Relaxed structures from a DFT study of the gas-phase insertion MoO2I2 + SiF2 → MoO2(SiF2I)I

They can include metastable forms and fragments. Learned potentials proposed many of the starting structures.

A free molecule (2 F, 2 I, 1 Mo, 2 O and 1 Si atoms, singlet), relaxed in ωB97X-D3(BJ):
8
pbc="F F F"
Mo -0.164 1.166 -0.601
F 0.251 -2.28 -0.582
Si 0.457 -1.069 0.427
F 1.957 -1.138 0.935
I -1.041 -1.33 2.282
I -2.657 1.161 -1.199
O 0.322 2.176 0.628
O 0.875 1.315 -1.891

An intermediate (2 F, 2 I, 1 Mo, 2 O and 1 Si atoms, singlet), relaxed in ωB97X-D3(BJ):
8
pbc="F F F"
Mo -0.275 0.968 -0.438
I -2.709 1.99 -0.385
I -1.585 -1.193 0.996
O 0.714 2.076 0.325
O 0.136 0.828 -2.05
F 1.711 -1.208 1.684
Si 0.815 -1.11 0.386
F 1.193 -2.35 -0.517

The reactants' complex (2 F, 2 I, 1 Mo, 2 O and 1 Si atoms, singlet), relaxed in ωB97X-D3(BJ):
8
pbc="F F F"
Mo 0.309 -0.839 -0.528
I -0.238 -0.097 -2.916
I -1.594 -1.881 0.817
O 1.313 -2.115 -0.779
O 1.244 0.317 0.338
F -0.178 1.397 2.283
Si 0.193 1.996 0.824
F -1.048 1.223 -0.037
